Relaxed structures from a DFT study of Na on Mg's site next to a vacancy of Mg in MgO (Fm-3m)

They can include metastable forms and reference structures, such as a clean host or a free molecule. Learned potentials proposed many of the starting structures, and made any amorphous part.

A periodic cell (Mg78NaO80, charge -1, net moment 2 μB), relaxed in DD-r2SCAN (33.3% exact exchange):
159
Lattice="4.1658 8.3316 -8.3316 8.3316 8.3316 4.1658 8.3316 -8.3316 4.1658" pbc="T T T"
Mg 4.173 6.255 -6.256
O 8.329 4.174 -6.246
O 6.248 6.237 -6.229
Mg 6.245 8.315 -6.221
O 8.339 8.331 -6.234
O 8.336 2.088 -4.162
Mg 10.413 2.074 -4.165
O 12.488 2.084 -4.159
Mg 4.153 4.147 -4.165
O 6.259 4.174 -4.157
Mg 8.333 4.173 -4.165
O 10.418 4.173 -4.162
Mg 6.249 6.242 -4.161
Mg 10.414 6.242 -4.179
O 12.496 6.248 -4.165
O 4.174 6.259 -4.156
O 8.339 6.254 -4.155
Mg 8.327 8.334 -4.176
O 10.42 8.32 -4.202
O 8.327 10.412 -4.17
Mg 10.418 10.434 -4.193
O 10.416 12.507 -4.175
O 6.254 8.33 -4.149
Mg 10.417 8.366 -2.212
O 10.417 10.399 -2.189
Mg 6.276 -0.008 -2.076
O 8.342 0 -2.081
Mg 10.426 -0.002 -2.098
O 12.487 0.002 -2.063
Mg 4.213 2.035 -2.094
O 6.284 2.097 -2.07
Mg 8.339 2.086 -2.078
O 10.414 2.084 -2.084
Mg 12.491 2.072 -2.077
O 14.576 2.098 -2.051
O 4.142 4.152 -2.083
Mg 6.254 4.164 -2.082
O 8.342 4.174 -2.079
Mg 10.418 4.162 -2.081
O 12.497 4.167 -2.083
Mg 14.578 4.163 -2.075
O 6.249 6.247 -2.077
O 14.575 6.242 -2.087
Mg 16.661 6.24 -2.081
Mg 8.339 6.255 -2.064
O 10.418 6.281 -2.061
Mg 12.491 6.252 -2.066
O 8.357 8.332 -2.064
O 12.477 8.331 -2.067
Mg 14.581 8.335 -2.074
Mg 8.346 10.415 -2.058
Mg 12.485 10.417 -2.061
O 14.587 10.412 -2.085
Mg 16.656 10.422 -2.082
Mg 10.419 12.484 -2.069
O 12.493 12.496 -2.079
Mg 14.576 12.507 -2.087
O 2.081 2.115 -1.939
Mg 4.098 0.003 -0.063
O 10.414 -4.057 0.016
Mg 6.237 -2.077 -0.013
O 8.325 -2.073 0.004
Mg 10.416 -2.055 -0.02
O 6.258 0.001 0.006
Mg 8.33 0.001 -0.001
O 10.412 0.006 0.001
Mg 12.498 0.001 0.002
O 4.169 2.082 0.005
Mg 6.247 2.074 0.002
O 8.335 2.08 0.003
Mg 10.415 2.078 -0.002
O 12.497 2.08 0.003
Mg 14.585 2.087 0.011
Mg 4.157 4.148 -0.006
O 10.417 4.135 -0.015
O 6.242 4.163 -0.005
Mg 8.326 4.162 0.011
Mg 12.505 4.161 0.014
O 14.584 4.167 0.003
Mg 16.669 4.162 0.004
Mg 6.245 6.243 0.011
O 8.324 6.242 0.001
O 12.505 6.242 0
Mg 14.584 6.243 0.014
O 16.665 6.241 -0.001
Mg 18.758 6.253 -0.008
O 10.415 8.188 -0.028
Mg 12.546 8.342 0.05
O 14.615 8.318 -0.012
Mg 16.67 8.325 0.001
O 18.735 8.333 0.003
Na 10.414 10.409 0.008
O 12.601 10.405 0.011
Mg 14.604 10.418 0.002
O 2.08 0.008 0.139
Mg 2.08 2.011 0.081
Mg 10.415 6.168 0.072
Mg 8.283 8.342 0.051
Mg 10.413 -4.035 2.048
Mg 6.24 -4.166 2.075
O 8.351 -4.178 2.083
Mg 4.153 -2.073 2.07
O 6.249 -2.09 2.08
Mg 8.318 -2.07 2.074
Mg 12.507 -2.071 2.082
O 10.411 -2.043 2.096
Mg 6.235 -0.002 2.062
O 8.331 0.002 2.082
Mg 10.413 0.01 2.084
O 12.493 0.002 2.084
Mg 14.58 0.004 2.09
Mg 4.168 2.074 2.084
O 6.247 2.085 2.078
Mg 8.329 2.084 2.082
O 10.415 2.073 2.084
Mg 12.499 2.084 2.084
O 14.575 2.079 2.077
O 8.32 4.148 2.08
Mg 10.413 4.138 2.1
O 12.507 4.148 2.083
Mg 6.255 4.178 2.08
Mg 14.574 4.172 2.091
O 16.668 4.16 2.088
O 10.414 6.11 2.075
O 6.234 6.241 2.078
O 14.594 6.241 2.083
Mg 16.67 6.241 2.085
Mg 8.395 6.308 2.08
Mg 12.434 6.308 2.08
O 18.749 6.255 2.072
O 8.219 8.351 2.064
O 12.609 8.35 2.064
O 10.41 -4.188 4.134
Mg 10.412 6.312 4.103
Mg 8.393 8.333 4.105
Mg 8.336 -4.181 4.161
Mg 10.41 -2.075 4.176
O 12.484 -2.093 4.162
Mg 8.338 0.006 4.153
O 10.409 0 4.175
Mg 12.489 -0.002 4.166
O 14.544 -0.013 4.153
O 8.34 2.077 4.158
Mg 10.411 2.087 4.176
O 12.489 2.082 4.166
Mg 14.554 2.088 4.165
O 16.558 2.074 4.178
Mg 16.674 4.147 4.167
Mg 8.338 4.175 4.159
O 10.412 4.153 4.181
Mg 12.483 4.182 4.158
O 14.569 4.176 4.17
O 8.334 6.253 4.161
O 12.493 6.256 4.161
O 12.489 -4.17 6.244
O 12.489 -0.004 6.245
Mg 16.613 2.036 6.238
Mg 14.553 -0.007 6.253
O 14.544 2.099 6.26

A periodic cell (Mg78NaO80, charge -1, net moment 2 μB), relaxed in r2SCAN:
159
Lattice="4.2038 8.4076 -8.4076 8.4076 8.4076 4.2038 8.4076 -8.4076 4.2038" pbc="T T T"
O 8.408 4.209 -6.303
Mg 4.211 6.309 -6.31
O 6.306 6.295 -6.287
Mg 6.303 8.395 -6.271
O 8.414 8.406 -6.291
O 8.412 2.104 -4.2
Mg 10.514 2.094 -4.207
O 12.602 2.101 -4.192
Mg 4.188 4.185 -4.203
O 6.316 4.211 -4.197
Mg 8.408 4.209 -4.202
O 10.512 4.21 -4.199
O 4.213 6.318 -4.196
Mg 6.306 6.298 -4.196
O 8.414 6.308 -4.196
Mg 10.508 6.304 -4.219
O 6.31 8.406 -4.189
Mg 8.408 8.411 -4.207
O 10.513 8.397 -4.227
O 8.401 10.51 -4.211
Mg 10.511 10.523 -4.227
O 10.51 12.624 -4.216
Mg 10.511 8.442 -2.17
O 10.51 10.508 -2.212
Mg 6.337 0.001 -2.103
O 8.418 0 -2.102
Mg 10.521 -0.001 -2.115
O 12.602 0.001 -2.083
Mg 4.184 2.063 -2.111
O 6.33 2.11 -2.089
Mg 8.414 2.105 -2.099
O 10.509 2.1 -2.103
Mg 12.61 2.092 -2.099
O 14.71 2.114 -2.078
O 4.198 4.207 -2.1
Mg 6.305 4.197 -2.102
O 8.415 4.208 -2.099
Mg 10.512 4.197 -2.096
O 12.611 4.204 -2.102
Mg 14.711 4.197 -2.09
O 6.307 6.305 -2.096
Mg 8.413 6.311 -2.085
O 10.511 6.314 -2.1
Mg 12.606 6.309 -2.088
O 14.709 6.299 -2.106
Mg 16.811 6.299 -2.1
Mg 6.312 8.412 -2.09
O 8.414 8.407 -2.101
O 12.608 8.406 -2.104
Mg 14.707 8.413 -2.09
O 16.806 8.404 -2.104
Mg 8.425 10.51 -2.078
Mg 12.595 10.511 -2.08
O 14.721 10.508 -2.104
Mg 16.808 10.517 -2.1
Mg 10.513 12.595 -2.085
O 12.61 12.612 -2.1
Mg 14.709 12.617 -2.103
O 2.1 2.218 -1.953
O 10.51 8.26 -0.112
O 10.508 -4.091 0.002
Mg 6.294 -2.097 -0.011
O 8.398 -2.089 0
Mg 10.512 -2.078 -0.014
Mg 4.139 0.001 -0.048
O 6.309 0 0.001
Mg 8.406 0.001 -0.001
O 10.508 0.005 0.002
Mg 12.613 0.001 0.004
Mg 2.1 2.031 0.037
O 4.208 2.099 0.01
Mg 6.298 2.095 -0.003
O 8.41 2.098 0.001
Mg 10.511 2.097 -0.002
O 12.611 2.099 0.002
Mg 14.718 2.106 0.011
Mg 4.2 4.19 -0.006
O 6.3 4.202 -0.002
Mg 8.405 4.202 0.009
O 10.511 4.178 -0.012
Mg 12.614 4.202 0.013
O 14.716 4.205 0.004
Mg 16.82 4.201 0.005
Mg 6.31 6.305 0.009
O 8.4 6.294 0.004
O 12.62 6.293 0.002
Mg 14.709 6.305 0.013
O 16.816 6.301 -0.002
Mg 18.93 6.309 -0.007
Mg 8.43 8.416 0.041
Mg 12.59 8.416 0.041
O 14.736 8.394 -0.007
Mg 16.819 8.403 0
O 18.912 8.408 -0.003
Na 10.509 10.478 0.034
O 12.713 10.502 0.01
Mg 14.726 10.509 0.006
O 2.1 -0.003 0.142
Mg 10.51 6.27 0.073
Mg 6.303 -4.207 2.093
O 8.41 -4.198 2.103
Mg 10.508 -4.13 2.065
Mg 4.192 -2.096 2.092
O 6.304 -2.105 2.098
Mg 8.399 -2.093 2.093
O 10.507 -2.074 2.114
Mg 12.618 -2.094 2.101
Mg 6.292 -0.001 2.087
O 8.405 0.001 2.1
Mg 10.508 0.006 2.103
O 12.609 0.001 2.105
Mg 4.202 2.094 2.101
O 6.304 2.102 2.097
Mg 8.404 2.101 2.101
O 10.511 2.09 2.103
Mg 12.616 2.101 2.104
O 14.708 2.099 2.097
Mg 6.313 4.213 2.099
O 8.397 4.185 2.1
Mg 10.509 4.17 2.114
O 12.62 4.185 2.104
Mg 14.707 4.207 2.11
O 16.815 4.204 2.104
O 10.509 6.161 2.104
O 6.298 6.305 2.099
Mg 8.471 6.349 2.101
Mg 12.547 6.35 2.101
O 14.719 6.304 2.103
Mg 16.823 6.3 2.103
O 18.92 6.316 2.089
O 8.305 8.419 2.092
O 12.714 8.418 2.092
Mg 10.507 6.36 4.147
Mg 8.41 -4.216 4.199
O 10.506 -4.206 4.195
O 8.406 -2.102 4.204
Mg 10.505 -2.09 4.207
O 12.602 -2.107 4.203
Mg 8.408 0.007 4.196
O 10.506 0 4.209
Mg 12.605 -0.001 4.204
O 14.689 -0.012 4.198
O 8.417 2.098 4.194
Mg 10.505 2.103 4.215
O 12.606 2.099 4.206
Mg 14.698 2.102 4.207
O 16.712 2.095 4.214
Mg 8.413 4.209 4.2
O 10.509 4.189 4.218
Mg 12.6 4.215 4.198
O 14.702 4.215 4.205
Mg 16.829 4.186 4.204
O 8.411 6.31 4.2
O 12.606 6.312 4.2
Mg 8.469 8.408 4.158
O 12.607 -4.204 6.302
Mg 14.681 0.002 6.303
O 14.689 2.112 6.317
Mg 16.832 2.065 6.297
